Relaxed structures: Fm-3m TiN(100) on P21/m HfSe3(001)

9 cells of TiN(100) on 4 of HfSe3(001), with [01-2] along [1-20]; the film is strained by +2.5% and −3.1% in the plane and +0.3% along its normal. The learned potential PET-MAD placed the film on the substrate, for up to three pairs of terminations. DFT then relaxed up to 6 Å on each side of the interface, with the rest of the substrate held and the rest of the film rigid, and the same atoms of each slab alone.

The interface (24 Hf, 54 N, 72 Se and 54 Ti atoms), relaxed in r2SCAN+rVV10:
204
Lattice="7.4461 5.3766 0 -7.4461 5.3766 0 0 0 51.84" pbc="T T F"
Se -2.799 2.143 6.744
Se 0.925 2.143 6.744
Se -6.514 5.163 6.723
Se -2.791 5.163 6.723
Se 0.932 5.163 6.723
Se 4.656 5.163 6.723
Se -2.799 7.519 6.744
Se 0.925 7.519 6.744
Hf -0.933 0.96 8.344
Hf -4.657 6.336 8.344
Hf -0.933 6.336 8.344
Hf 2.79 6.336 8.344
Se -4.654 3.65 9.334
Se -0.931 3.65 9.334
Se 2.793 3.65 9.334
Se -0.93 9.026 9.334
Se 0.93 0.956 10.314
Se -2.793 6.333 10.314
Se 0.93 6.333 10.314
Se 4.653 6.333 10.314
Hf -2.792 3.645 11.301
Hf 0.931 3.645 11.301
Hf 4.654 3.645 11.301
Hf 0.931 9.022 11.301
Se -0.931 2.452 12.899
Se 2.792 2.452 12.899
Se -4.654 4.816 12.931
Se -0.931 4.816 12.931
Se 2.792 4.816 12.931
Se 6.515 4.816 12.931
Se -0.931 7.828 12.899
Se 2.792 7.828 12.899
Se 0.931 1.014 16.141
Se -2.792 6.39 16.141
Se 0.931 6.39 16.141
Se 4.654 6.39 16.141
Se -2.792 3.378 16.173
Se 0.931 3.378 16.173
Se 4.654 3.378 16.173
Se 0.931 8.754 16.173
Hf -0.931 2.184 17.771
Hf 2.792 2.184 17.771
Hf -0.931 7.561 17.771
Hf 2.792 7.561 17.771
Se -4.654 4.875 18.75
Se -0.931 4.875 18.75
Se 2.792 4.875 18.75
Se 6.515 4.875 18.75
Se -2.792 2.185 19.737
Se 0.931 2.185 19.737
Se -2.792 7.561 19.737
Se 0.931 7.561 19.737
Hf -6.515 4.876 20.716
Hf -2.792 4.876 20.716
Hf 0.931 4.876 20.716
Hf 4.654 4.876 20.716
Se -4.654 3.683 22.314
Se -0.931 3.683 22.314
Se 2.792 3.683 22.314
Se -4.654 6.047 22.346
Se -0.931 6.047 22.346
Se 2.792 6.047 22.346
Se 6.515 6.047 22.346
Se -0.931 9.059 22.314
Se -2.792 2.244 25.556
Se 0.931 2.244 25.556
Se -2.792 4.609 25.589
Se 0.931 4.609 25.589
Se 4.654 4.609 25.589
Se -2.792 7.621 25.556
Se 0.931 7.621 25.556
Se 0.931 9.985 25.589
Hf -4.654 3.415 27.186
Hf -0.931 3.415 27.186
Hf 2.792 3.415 27.186
Hf -0.931 8.792 27.186
Se -0.929 0.728 28.227
Se -4.662 6.102 28.2
Se -0.931 6.104 28.17
Se 2.802 6.108 28.194
Se 0.926 3.409 29.131
Se 4.658 3.419 29.128
Se -2.795 3.409 29.157
Se 0.935 8.797 29.155
Hf -2.776 6.104 30.135
Hf 0.919 6.104 30.13
Hf 0.946 0.731 30.183
Hf 4.638 6.099 30.178
Se -0.952 4.8 31.686
Se 2.693 4.753 31.652
Se 6.413 4.769 31.745
Se -0.9 7.415 31.67
Se -4.545 7.454 31.662
Se -0.834 2.058 31.753
Se -4.685 4.809 31.769
Se 2.818 7.391 31.765
N -3.013 5.766 34.53
Ti -0.95 6.058 34.528
N 1.113 6.362 34.528
Ti -0.135 1.9 34.564
N 1.921 2.191 34.557
N -4.675 3.377 34.584
Ti -2.596 3.687 34.635
N -0.522 3.958 34.577
Ti 1.554 4.298 34.591
N 3.624 4.559 34.557
Ti 5.681 4.857 34.564
N -7.138 5.165 34.553
Ti -5.081 5.421 34.555
Ti 3.18 6.707 34.553
N 5.238 6.962 34.551
Ti -3.455 7.832 34.586
N -1.381 8.171 34.575
Ti 0.693 8.437 34.631
N -0.126 1.883 36.608
Ti 1.936 2.18 36.646
N -2.602 3.675 36.617
N 1.538 4.272 36.605
Ti 3.61 4.569 36.646
N 5.671 4.868 36.608
N -5.086 5.465 36.605
N -0.95 6.064 36.584
N 3.185 6.662 36.603
N -3.439 7.856 36.604
N 0.7 8.453 36.615
Ti -4.675 3.376 36.669
Ti -0.525 3.967 36.659
Ti -7.152 5.178 36.65
Ti -3.015 5.775 36.651
Ti 1.115 6.355 36.651
Ti 5.251 6.948 36.651
Ti -1.377 8.161 36.657
Ti -0.124 1.882 38.731
Ti -2.604 3.676 38.722
Ti 1.534 4.276 38.723
Ti 5.67 4.87 38.73
Ti -5.086 5.465 38.73
Ti -0.95 6.063 38.728
Ti 3.186 6.662 38.729
Ti -3.435 7.852 38.724
Ti 0.703 8.45 38.721
N -2.191 1.584 38.778
N 1.946 2.179 38.776
N -4.673 3.375 38.783
N -0.536 3.975 38.779
N 3.6 4.572 38.776
N -7.156 5.167 38.778
N -3.019 5.764 38.775
N 1.118 6.363 38.775
N -1.365 8.152 38.779
Ti -2.192 1.584 40.882
N -0.122 1.881 40.853
Ti 1.945 2.182 40.882
Ti -4.674 3.376 40.882
N -2.603 3.673 40.853
Ti -0.537 3.974 40.882
N 1.533 4.271 40.853
Ti 3.6 4.571 40.882
N 5.67 4.868 40.853
Ti -7.156 5.169 40.882
N -5.086 5.465 40.853
Ti -3.019 5.766 40.882
N -0.949 6.063 40.853
Ti 1.118 6.363 40.882
N 3.188 6.66 40.853
N -3.431 7.855 40.853
Ti -1.364 8.155 40.882
N 0.706 8.452 40.853
N -2.19 1.582 42.984
Ti -0.123 1.881 42.965
N 1.947 2.179 42.984
N -4.672 3.374 42.984
Ti -2.605 3.673 42.965
N -0.535 3.971 42.984
Ti 1.531 4.271 42.965
N 3.601 4.569 42.984
Ti 5.668 4.868 42.965
N -7.154 5.166 42.984
Ti -5.087 5.465 42.965
N -3.017 5.763 42.984
Ti -0.951 6.063 42.965
N 1.119 6.361 42.984
Ti 3.186 6.66 42.965
Ti -3.433 7.855 42.965
N -1.363 8.153 42.984
Ti 0.704 8.452 42.965
Ti -2.19 1.582 44.968
Ti 1.947 2.179 44.968
Ti -4.672 3.374 44.968
Ti -0.535 3.971 44.968
Ti 3.602 4.569 44.968
Ti -7.154 5.166 44.968
Ti -3.017 5.763 44.968
Ti 1.119 6.361 44.968
Ti -1.363 8.153 44.968
N -0.121 1.882 45.151
N -2.603 3.674 45.151
N 1.534 4.272 45.151
N 5.67 4.869 45.151
N -5.085 5.466 45.151
N -0.948 6.064 45.151
N 3.188 6.661 45.151
N -3.43 7.856 45.151
N 0.706 8.453 45.151

The strained slab of Fm-3m TiN(100) alone (54 N and 54 Ti atoms), relaxed in r2SCAN+rVV10:
108
Lattice="7.4461 5.3766 0 -7.4461 5.3766 0 0 0 24" pbc="T T F"
N -2.189 1.585 6.662
N 1.948 2.182 6.662
N -4.671 3.377 6.662
N -0.534 3.974 6.662
N 3.603 4.572 6.662
N -7.153 5.169 6.662
N -3.016 5.766 6.662
N 1.12 6.364 6.662
N -1.362 8.156 6.662
Ti -0.121 1.883 6.838
Ti -2.603 3.675 6.839
Ti 1.534 4.273 6.839
Ti 5.671 4.87 6.839
Ti -5.085 5.468 6.839
Ti -0.948 6.065 6.839
Ti 3.189 6.662 6.839
Ti -3.43 7.857 6.839
Ti 0.707 8.455 6.839
N -0.121 1.883 8.816
N -2.603 3.675 8.816
N 1.534 4.273 8.816
N 5.671 4.87 8.816
N -5.085 5.467 8.816
N -0.948 6.065 8.816
N 3.189 6.662 8.816
N -3.43 7.857 8.816
N 0.707 8.454 8.816
Ti -2.189 1.585 8.863
Ti 1.948 2.182 8.862
Ti -4.671 3.377 8.862
Ti -0.534 3.974 8.863
Ti 3.603 4.572 8.863
Ti -7.153 5.169 8.862
Ti -3.016 5.766 8.862
Ti 1.121 6.364 8.863
Ti -1.362 8.156 8.862
Ti -0.12 1.883 10.913
Ti -2.602 3.675 10.913
Ti 1.535 4.272 10.913
Ti 5.671 4.87 10.913
Ti -5.084 5.467 10.913
Ti -0.947 6.065 10.913
Ti 3.19 6.662 10.913
Ti -3.43 7.857 10.913
Ti 0.708 8.454 10.913
N -2.188 1.584 10.973
N 1.948 2.181 10.973
N -4.67 3.376 10.973
N -0.533 3.974 10.973
N 3.603 4.571 10.973
N -7.152 5.168 10.973
N -3.015 5.766 10.973
N 1.121 6.363 10.973
N -1.361 8.155 10.973
N -0.119 1.883 13.045
N -2.601 3.675 13.045
N 1.535 4.272 13.045
N 5.672 4.87 13.045
N -5.083 5.467 13.045
N -0.947 6.064 13.045
N 3.19 6.662 13.045
N -3.429 7.856 13.045
N 0.708 8.454 13.045
Ti -2.189 1.586 13.074
Ti 1.947 2.183 13.074
Ti -4.671 3.378 13.074
Ti -0.535 3.975 13.074
Ti 3.602 4.573 13.074
Ti -7.153 5.17 13.074
Ti -3.017 5.767 13.074
Ti 1.12 6.365 13.074
Ti -1.362 8.157 13.074
N -2.188 1.583 15.177
Ti -0.121 1.882 15.157
N 1.949 2.18 15.177
N -4.67 3.375 15.177
Ti -2.603 3.675 15.157
N -0.533 3.973 15.177
Ti 1.534 4.272 15.157
N 3.603 4.57 15.177
Ti 5.67 4.869 15.157
N -7.152 5.167 15.177
Ti -5.085 5.467 15.157
N -3.015 5.765 15.177
Ti -0.948 6.064 15.157
N 1.121 6.362 15.177
Ti 3.188 6.662 15.157
Ti -3.431 7.856 15.157
N -1.36 8.154 15.177
Ti 0.706 8.454 15.157
Ti -2.188 1.583 17.16
Ti 1.949 2.18 17.16
Ti -4.67 3.375 17.16
Ti -0.533 3.973 17.16
Ti 3.604 4.57 17.16
Ti -7.152 5.168 17.16
Ti -3.015 5.765 17.16
Ti 1.122 6.362 17.16
Ti -1.36 8.155 17.16
N -0.119 1.883 17.343
N -2.601 3.676 17.343
N 1.536 4.273 17.343
N 5.673 4.87 17.343
N -5.083 5.468 17.343
N -0.946 6.065 17.343
N 3.191 6.663 17.343
N -3.428 7.857 17.343
N 0.709 8.455 17.343
